Relaxed surfaces of CrCaF4 (I4/mcm)

Miller indices refer to the conventional cell with roughly a = 5.4 Å, c = 10.4 Å. A slab's termination, or an adsorbate's site, needn't be the most stable one. Unless it was free, the lattice is the bulk crystal's, which may come from another functional.

A (112) slab (8 Ca, 8 Cr and 32 F atoms), relaxed in PBEsol:
48
Lattice="6.4969 0 0 0 7.6676 0 0 0 26.6308" pbc="T T F"
F 3.758 5.751 7.587
F 0.084 4.253 7.981
F 0.084 7.248 7.981
F 2.944 1.917 8.158
Cr 1.057 1.917 8.624
Cr 1.143 5.751 8.649
Ca 4.373 3.936 8.669
Ca 4.373 7.566 8.669
F 5.616 1.917 8.758
F 2.238 4.353 9.497
F 2.238 7.148 9.497
F 5.116 5.751 9.906
F 1.353 1.917 10.554
F 4.27 0.537 10.927
F 4.27 3.297 10.927
F 0.813 5.751 11.505
Ca 2.115 3.84 11.749
Ca 2.115 7.662 11.749
Cr 5.365 1.917 11.764
Cr 5.386 5.751 11.822
F 3.456 5.751 12.117
F 6.466 0.521 12.572
F 6.466 3.313 12.572
F 2.81 1.917 12.875
F 5.659 5.751 13.756
F 2.003 4.355 14.059
F 2.003 7.147 14.059
F 5.013 1.917 14.514
Cr 3.083 1.917 14.809
Ca 6.354 0.006 14.881
Ca 6.354 3.828 14.881
Cr 3.104 5.751 14.866
F 1.159 1.917 15.126
F 4.199 4.371 15.703
F 4.199 7.131 15.703
F 0.619 5.751 16.077
F 3.353 1.917 16.725
F 6.231 0.519 17.134
F 6.231 3.314 17.134
F 2.853 5.751 17.872
Ca 4.096 0.102 17.962
Cr 0.829 1.917 17.982
Ca 4.096 3.732 17.962
Cr 0.915 5.751 18.007
F 5.525 5.751 18.473
F 1.888 0.419 18.65
F 1.888 3.414 18.65
F 4.711 1.917 19.044

A (100) slab (8 Ca, 8 Cr and 32 F atoms), relaxed in PBEsol:
48
Lattice="5.4218 0 0 0 10.4904 0 0 0 25.122" pbc="T T F"
F 1.285 1.336 7.572
F 4.137 3.909 7.572
F 4.137 6.581 7.572
F 1.285 9.155 7.572
Cr 0.207 0 8.407
Cr 5.214 5.245 8.408
Ca 2.711 2.623 8.59
Ca 2.711 7.868 8.59
F 4.501 1.358 9.326
F 0.921 3.887 9.326
F 0.921 6.603 9.326
F 4.501 9.132 9.326
F 1.743 1.383 10.304
F 3.679 3.862 10.304
F 3.679 6.628 10.304
F 1.743 9.108 10.304
Cr 2.739 0 11.242
Ca 0 2.623 11.162
Cr 2.683 5.245 11.242
Ca 0 7.868 11.162
F 3.747 1.374 12.173
F 1.675 3.871 12.173
F 1.675 6.619 12.173
F 3.747 9.116 12.173
F 1.036 1.374 12.949
F 4.386 3.871 12.949
F 4.386 6.619 12.949
F 1.036 9.116 12.949
Cr 0.028 0 13.88
Cr 5.394 5.245 13.88
Ca 2.711 2.623 13.96
Ca 2.711 7.868 13.96
F 4.454 1.383 14.818
F 0.968 3.862 14.818
F 0.968 6.628 14.818
F 4.454 9.108 14.818
F 1.79 1.358 15.796
F 3.632 3.887 15.796
F 3.632 6.603 15.796
F 1.79 9.132 15.796
Ca 0 2.623 16.532
Ca 0 7.868 16.532
Cr 2.919 0 16.714
Cr 2.503 5.245 16.715
F 3.996 1.336 17.55
F 1.426 3.909 17.55
F 1.426 6.581 17.55
F 3.996 9.155 17.55

A (314) slab (16 Ca, 16 Cr and 64 F atoms), relaxed in PBEsol:
96
Lattice="6.4969 0 0 -1.9723 16.5376 0 0 0 26.5006" pbc="T T F"
F 5.109 0.599 7.794
F 1.872 14.937 7.774
Ca 4.093 15.006 7.762
F -1.51 13.038 7.906
F 4.145 10.187 8.033
Cr 3.184 0.241 8.112
F -0.725 16.397 8.063
F 0.309 9.346 8.273
F 2.408 2.109 8.457
F -0.675 6.82 8.466
Cr 5.071 8.541 8.461
F 5.743 3.863 8.551
Ca 0.026 1.934 9.016
Ca 2.158 10.23 9.008
F 3.251 8.061 9.212
F 0.795 12.079 9.224
F 2.107 4.993 9.32
Cr -1.159 11.953 9.485
Cr 3.326 3.537 9.574
F 3.403 11.954 9.925
F 4.038 14.615 9.901
F 4.437 2.004 10.028
Ca -0.042 5.384 10.025
F 1.267 15.894 10.156
Ca 1.927 13.733 10.442
F 0.676 3.21 10.762
F 6.353 0.52 10.864
F 4.285 4.662 10.864
Cr 3.21 7.112 10.967
F 5.139 7.305 10.953
F 1.267 7.114 11.121
F 1.921 9.77 11.197
F -0.814 10.956 11.172
Cr -1.171 15.415 11.17
F -0.2 13.728 11.349
Ca 4.104 0.663 11.817
Ca -0.104 8.889 11.926
F 2.784 14.983 12.197
F 2.835 2.577 12.271
F 1.897 12.296 12.276
F -0.031 16.362 12.418
Cr 0.903 2.475 12.531
Cr 3.046 10.739 12.502
F -0.208 5.015 12.748
F 4.167 9.155 12.745
F 5.475 2.333 12.829
F 3.334 6.431 12.824
Ca 4.172 4.247 13.171
Ca -0.227 12.45 13.33
F 0.611 10.265 13.676
F -1.53 14.363 13.672
F -0.222 7.541 13.755
F 4.152 11.682 13.752
Cr 0.899 5.957 13.999
Cr 3.042 14.221 13.969
F 3.976 0.334 14.083
F 2.047 4.4 14.224
F 1.109 14.119 14.23
F 1.16 1.714 14.304
Ca 4.049 7.808 14.575
Ca -0.159 16.033 14.683
F 4.144 2.969 15.152
Cr 5.116 1.282 15.331
F 4.759 5.74 15.329
F 2.023 6.927 15.303
F 2.677 9.582 15.379
F 5.302 9.391 15.547
Cr 0.735 9.584 15.533
F -0.34 12.034 15.636
F 4.089 16.176 15.637
F 3.268 13.486 15.738
Ca 2.018 2.964 16.059
F 2.678 0.802 16.344
Ca 3.986 11.313 16.475
F -0.493 14.692 16.473
F -0.093 2.082 16.599
F 0.541 4.742 16.576
Cr 0.618 13.16 16.926
Cr 5.104 4.744 17.016
F 1.838 11.703 17.181
F 3.149 4.617 17.277
F 0.694 8.635 17.288
Ca 1.787 6.466 17.492
Ca 3.918 14.763 17.484
Cr 5.37 8.155 18.039
F 4.62 9.876 18.035
F 4.699 12.833 17.95
F 1.536 14.587 18.044
F 3.636 7.35 18.228
F 4.669 0.3 18.437
Cr 0.761 16.456 18.388
F -0.2 6.51 18.467
F 5.454 3.658 18.594
Ca -0.148 1.69 18.738
F 2.073 1.76 18.726
F -1.165 16.097 18.707

A (213) slab (12 Ca, 12 Cr and 48 F atoms), relaxed in PBEsol with the first 27 atoms held:
72
Lattice="6.4969 0 0 2.2623 11.9107 0 0 0 26.8959" pbc="T T F"
F 4.209 10.196 11.416
Ca 4.09 1.691 11.495
F 2.769 3.624 11.688
F 6.232 6.11 11.847
F 3.388 7.547 11.867
Cr 0.841 3.542 11.993
F 1.947 0.975 12.139
F 7.054 11.449 12.12
F 5.41 3.46 12.298
Ca 4.09 5.393 12.491
F 6.232 8.799 12.571
Cr 7.338 7.244 12.99
F 1.947 5.69 13.408
Ca 4.09 9.096 13.488
F 2.769 11.029 13.681
F 3.97 1.603 13.84
F 1.125 3.04 13.859
Cr 7.338 10.947 13.986
F 4.791 6.942 14.112
F 1.947 8.379 14.132
F 5.41 10.864 14.291
Ca 1.827 0.887 14.484
F 3.97 4.293 14.563
Cr 5.076 2.738 14.982
F 6.182 1.183 15.401
Ca 1.827 4.589 15.48
F 7.003 6.522 15.673
F 5.143 1.133 7.502
F 6.172 10.846 7.73
Ca 8.394 10.86 7.742
F 1.299 0.367 7.827
Cr 3.215 0.795 7.866
F 5.764 4.646 7.928
F 2.364 2.703 8.012
F 2.786 8.912 8.169
Ca 6.47 2.675 8.515
F 1.99 5.687 8.601
Cr 3.23 4.27 8.988
F 4.414 2.83 9.538
Ca 6.395 6.139 9.473
F 5.069 8.138 9.607
Cr 3.126 8.075 9.913
F 8.353 10.734 9.91
F 3.325 0.179 9.977
F 4.204 5.516 10.127
F 7.107 4.052 10.161
F 7.68 8.024 10.175
F 6.345 1.412 10.49
Ca 6.262 9.916 10.53
Cr 3.125 11.767 11.004
F 7.593 10.442 15.841
F 4.027 8.946 15.855
Cr 5.075 6.499 15.998
F 6.215 3.837 16.128
F 3.144 6.289 16.165
F 2.453 2.538 16.266
F 3.97 11.724 16.486
Ca 1.855 8.297 16.69
Cr 4.976 10.098 17.11
F 6.208 8.676 17.42
Ca 8.341 11.829 17.406
F 4.77 1.798 17.618
Cr 2.868 1.408 17.802
F 5.164 5.81 17.894
F 2.671 9.96 18.022
F 1.577 4.545 18.235
Ca 6.115 3.562 18.317
F 5.862 11.497 18.286
F 0.941 1.565 18.39
F 2.492 7.126 18.488
Cr 3.294 5.424 18.569
F 4.155 3.825 19.257

A (111) slab (12 Ca, 12 Cr and 48 F atoms), relaxed in PBEsol with the first 30 atoms held:
72
Lattice="7.6676 0 0 -3.8338 11.169 0 0 0 26.3153" pbc="T T F"
F 5.751 1.467 11.111
Cr -1.917 5.584 11.133
Cr 1.917 5.584 11.133
F -1.917 9.702 11.156
F -0.524 6.871 11.603
F 4.358 6.871 11.603
Ca 0 2.463 12.033
Ca 3.834 2.463 12.033
F 1.917 3.82 11.971
F 1.917 1.107 12.096
F 0.524 9.224 12.464
F 3.309 9.224 12.464
F 1.917 6.393 12.911
Cr -1.917 10.511 12.934
Cr 1.917 10.511 12.934
F 5.751 3.46 12.956
F 4.358 0.629 13.404
F 7.143 0.629 13.404
Ca 0 7.39 13.834
Ca 3.834 7.39 13.834
F -1.917 8.746 13.771
F -1.917 6.033 13.897
F 0.524 2.982 14.264
F 3.309 2.982 14.264
F 1.917 0.151 14.712
Cr 1.917 4.269 14.734
Cr 5.751 4.269 14.734
F 1.917 8.386 14.757
F 0.524 5.555 15.204
F 3.309 5.555 15.204
F 1.874 3.067 7.454
F 5.76 4.576 7.971
F 5.37 2.026 8.337
Ca 0.001 3.63 8.495
Ca 3.781 3.677 8.462
F -3.27 10.44 8.898
F -0.31 10.669 8.865
Cr 1.884 0.58 9.316
F 1.88 4.797 9.359
F -1.911 7.733 9.385
Cr 5.247 0.485 9.46
F 0.457 1.829 9.788
F 3.19 1.947 9.863
F 1.91 7.33 10.223
Ca 3.911 8.672 10.222
F 1.848 9.922 10.171
Ca -0.096 8.621 10.252
F -0.544 4.273 10.65
F 4.368 4.293 10.637
F 5.815 2.493 15.527
Ca 0.02 1.105 15.595
F 1.977 10.966 15.676
Ca 3.85 1.133 15.768
F 4.391 7.874 15.999
F -0.451 8.045 16.005
F 5.851 5.088 16.501
Cr 2.366 9.251 16.461
F 1.892 2.166 16.6
Cr -1.935 9.198 16.601
F 4.082 10.249 17.05
F -0.641 10.53 16.992
Ca 0.005 6.363 17.385
Ca 3.991 6.119 17.456
F 2.133 7.605 17.519
F 1.935 4.948 17.67
F 4.47 1.921 17.783
Cr 0.948 3.317 17.8
F -0.384 1.902 17.857
F -1.844 7.195 18.205
Cr 5.769 3.166 18.3
F -0.344 4.394 18.784
F 4.494 4.453 18.818

A (101) slab (6 Ca, 6 Cr and 24 F atoms), relaxed in PBEsol with the first 12 atoms held:
36
Lattice="5.4218 0 0 -2.7109 5.9043 0 0 0 28.8108" pbc="T T F"
F -0.985 5.084 12.327
Cr 0 3.415 12.572
F 0.985 1.746 12.818
F 3.696 1.405 13.477
Ca 2.711 5.745 13.776
F 0.985 4.18 14.076
F -1.726 3.839 14.735
Cr 2.711 2.17 14.981
F 1.726 0.501 15.226
F 4.437 0.161 15.885
Ca 0 4.5 16.185
F 1.726 2.935 16.484
F 1.057 1.102 7.541
Cr -0.407 5.705 8.192
F 0.927 4.357 8.431
F -1.645 4.134 8.52
F 3.528 1.09 9.011
Ca 0 2.368 8.984
F 0.881 0.477 10.082
Cr 2.649 4.671 10.087
F 1.778 2.951 10.41
F -0.982 2.658 11.067
Ca 2.714 1.103 11.377
F 1.664 5.382 11.617
F -0.971 2.576 17.192
Cr 0.037 0.916 17.341
F -1.719 5.147 17.602
F 0.985 4.864 18.318
Ca 2.737 3.323 18.66
F 1.125 1.656 18.776
F 3.773 1.289 19.787
Cr 0.025 5.537 19.908
F -0.95 3.861 20.053
F 1.699 3.6 20.649
Ca 0.239 2.055 20.746
F 1.618 0.429 21.282

A (001) slab (4 Ca, 4 Cr and 16 F atoms), relaxed in PBEsol:
24
Lattice="5.4218 0 0 0 5.4218 0 0 0 25.5104" pbc="T T F"
Cr 2.711 0 8.428
F 4.043 1.332 8.748
F 1.379 4.09 8.748
F 1.39 1.321 8.785
F 4.032 4.101 8.785
Ca 0 0 10.091
Ca 2.711 2.711 10.091
F 3.684 0.973 11.363
F 0.983 1.728 11.395
F 4.439 3.694 11.395
F 1.738 4.449 11.363
Cr 2.711 0 12.748
Cr 0 2.711 12.761
F 3.694 0.983 14.114
F 0.973 1.738 14.146
F 4.449 3.684 14.146
F 1.728 4.439 14.114
Ca 0 0 15.417
Ca 2.711 2.711 15.417
F 4.101 1.39 16.723
F 1.321 4.032 16.723
F 1.332 1.379 16.761
F 4.09 4.043 16.761
Cr 0 2.711 17.081

A (102) slab (12 Ca, 12 Cr and 48 F atoms), relaxed in PBEsol:
72
Lattice="5.4218 0 0 0 15.0875 0 0 0 25.0444" pbc="T T F"
F 1.655 4.059 7.615
F 4.985 7.221 7.608
F 3.767 11.603 7.615
F 0.438 14.765 7.608
F 3.287 0.269 7.796
F 2.135 7.813 7.796
Ca 5.274 5.093 7.934
Ca 0.147 12.637 7.934
Cr 4.941 1.254 8.139
F 4.252 3.103 8.134
Cr 0.481 8.797 8.139
F 1.17 10.647 8.134
F 3.518 5.63 9.269
F 1.904 13.173 9.269
F 0.916 1.841 9.398
F 4.506 9.385 9.398
Ca 2.527 3.547 9.598
Cr 2.842 7.439 9.585
Ca 2.895 11.09 9.598
Cr 2.58 14.983 9.585
F 0.844 5.155 9.941
F 4.578 12.699 9.941
F 3.556 1.491 10.144
F 1.866 9.035 10.144
F 4.343 3.737 11.27
F 3.712 7.453 11.339
F 1.079 11.281 11.27
F 1.71 14.997 11.339
Ca 5.372 1.598 11.619
Cr 5.329 5.374 11.633
Ca 0.05 9.142 11.619
Cr 0.093 12.918 11.633
F 1.634 3.153 11.736
F 3.788 10.697 11.736
F 0.935 7.013 11.912
F 4.487 14.557 11.912
F 3.646 1.729 13.133
F 1.776 9.273 13.133
F 4.345 5.59 13.309
F 1.077 13.134 13.309
Cr 2.618 3.369 13.412
Ca 2.661 7.145 13.426
Cr 2.804 10.912 13.412
Ca 2.761 14.688 13.426
F 1.001 1.289 13.705
F 4.421 8.833 13.705
F 1.632 5.005 13.774
F 3.79 12.549 13.774
F 0.845 7.252 14.901
F 4.577 14.796 14.901
F 3.555 3.588 15.104
F 1.867 11.131 15.104
Ca 5.238 5.196 15.447
Ca 0.184 12.74 15.447
Cr 0.131 1.304 15.46
Cr 5.29 8.847 15.46
F 3.627 6.901 15.646
F 1.795 14.445 15.646
F 0.807 3.113 15.775
F 4.615 10.657 15.775
F 1.541 5.639 16.91
Cr 2.23 7.489 16.906
F 3.881 13.183 16.91
Cr 3.191 15.033 16.906
Ca 2.564 3.65 17.111
Ca 2.858 11.194 17.111
F 4.846 0.93 17.248
F 0.576 8.473 17.248
F 2.273 1.522 17.437
F 4.366 4.684 17.429
F 3.148 9.065 17.437
F 1.056 12.228 17.429

A (305) slab (16 Ca, 16 Cr and 64 F atoms), relaxed in PBEsol with the first 36 atoms held:
96
Lattice="5.4218 0 0 -2.7109 20.7686 0 0 0 25.8517" pbc="T T F"
F 0.985 6.139 10.933
Ca 2.711 7.73 11.005
F 0.985 9.322 11.076
F 1.726 2.294 11.199
Cr 2.711 3.974 11.347
F 3.696 5.655 11.495
F 1.726 19.395 11.618
Ca 2.711 0.218 11.69
F 4.437 1.81 11.761
F 0.985 15.55 11.884
Cr 0 17.23 12.032
F -0.985 18.911 12.18
F 3.696 11.882 12.303
Ca 0 13.474 12.374
F -1.726 15.066 12.446
F -0.985 8.037 12.568
Cr 0 9.717 12.716
F 0.985 11.398 12.865
F 1.726 4.369 12.987
Ca 0 5.961 13.059
F 1.726 7.553 13.13
F 0.985 0.524 13.253
Cr 0 2.205 13.401
F 4.437 3.885 13.549
F 0.985 17.625 13.672
Ca 2.711 19.217 13.743
F 3.696 0.04 13.815
F 1.726 13.78 13.938
Cr 2.711 15.461 14.086
F -1.726 17.141 14.234
F -0.985 10.113 14.357
Ca 2.711 11.704 14.428
F -0.985 13.296 14.5
F 3.696 6.268 14.622
Cr 2.711 7.948 14.77
F 1.726 9.629 14.918
F 4.521 2.236 7.535
Ca 2.901 3.532 7.792
F 4.259 5.288 7.762
F 0.473 18.721 7.85
F 1.765 1.508 8.14
F -2.051 19.35 8.079
F -1.73 15.586 8.2
Cr -0.371 20.385 8.251
Ca 0.085 16.647 8.409
F -0.8 11.344 8.508
F 1.099 14.642 8.776
F 1.702 7.98 8.932
F 1.727 11.383 8.928
F 1.049 4.127 8.987
Cr 0.3 12.824 8.96
Ca 0.074 9.355 9.082
Cr -0.019 5.77 9.251
F 3.748 0.259 9.482
Ca 0.007 1.965 9.542
F 4.428 7.437 9.468
F 1.818 17.317 9.746
F 3.781 3.533 9.804
Cr 2.593 19.134 9.872
F -1.003 13.613 10.185
Ca 2.795 15.259 10.237
F -1.77 20.737 10.238
F -0.938 16.862 10.379
F 3.685 9.819 10.518
Cr 2.771 11.532 10.615
F 1.759 13.183 10.868
F 0.945 2.559 15.053
Ca 2.636 4.167 15.202
F 0.985 5.738 15.212
F -0.903 19.449 15.197
Cr 2.848 0.291 15.569
F 3.615 2.105 15.694
F 1.721 15.799 15.706
F 0.901 12.032 15.819
Ca 0.101 17.471 15.914
F 1.742 19.157 15.965
Cr -0.049 13.706 16.17
F -0.938 15.442 16.25
F 3.805 8.11 16.45
Cr -0.264 6.56 16.461
Ca 0.002 9.982 16.487
F 4.315 4.765 16.683
F 3.558 11.314 16.734
F 0.935 7.975 16.807
Ca -0.075 2.781 17.031
F 1.739 3.835 17.236
Cr -2.265 19.804 17.191
F -1.658 17.925 17.329
F 2.126 0.052 17.38
F 5.01 0.695 17.563
Ca 2.734 15.877 17.688
Cr 2.307 12.382 17.833
F 1.012 13.913 17.838
F 1.001 17.066 17.914
F 1.095 10.927 18.149
F 3.572 13.804 18.058

A (114) slab (10 Ca, 10 Cr and 40 F atoms), relaxed in PBEsol:
60
Lattice="7.6676 0 0 3.8338 9.29 0 0 0 25.9396" pbc="T T F"
F 2.963 7.08 7.141
F 7.803 7.962 7.368
Ca 3.903 5.397 8.089
F 6 5.873 8.156
Cr 9.473 7.97 8.411
F 5.836 0.988 8.5
Cr 6.388 7.682 8.681
F 2.152 0.329 8.879
F 2.033 4.823 8.926
F 4.535 3.641 9.434
F 3.363 8.129 9.614
Ca 7.73 1.232 9.713
Ca 3.992 1.384 9.787
F 7.298 3.453 9.866
F 8.268 8.426 9.923
F 2.043 2.457 10.396
F 5.757 7.239 10.492
Cr 5.844 4.318 10.757
Cr 1.863 4.365 10.79
F 5.837 1.594 11.088
F 9.565 6.267 11.23
F 0.601 0.367 11.76
F 4.387 5.111 11.833
F 3.388 0.481 11.905
F 7.132 5.142 11.948
Ca 3.841 7.385 11.862
Ca 7.684 7.426 11.929
F 9.638 8.547 12.628
F 1.902 3.938 12.715
Cr 1.917 1.176 12.97
Cr 5.751 1.176 12.97
F 5.765 7.705 13.224
F 5.697 3.096 13.312
F 8.114 1.872 14.035
Ca 7.652 4.217 14.01
F 8.203 6.501 13.991
Ca 3.827 4.258 14.078
F 3.281 6.532 14.107
F 3.233 1.986 14.18
F 5.77 5.376 14.71
F 5.664 0.759 14.851
Cr 5.804 7.278 15.149
Cr 9.491 7.325 15.182
F 1.911 4.404 15.447
F 5.625 9.186 15.544
F 7.068 3.217 16.017
F 8.037 8.19 16.074
Ca 7.509 0.968 16.153
Ca 3.772 1.121 16.226
F 4.304 3.514 16.326
F 10.8 8.002 16.506
F 5.635 6.82 17.013
F 1.682 2.024 17.061
Cr 8.947 3.961 17.259
F 5.665 1.365 17.439
Cr 5.863 3.673 17.529
F 9.336 5.77 17.784
Ca 3.765 6.246 17.851
F 7.532 3.681 18.572
F 4.704 4.563 18.798
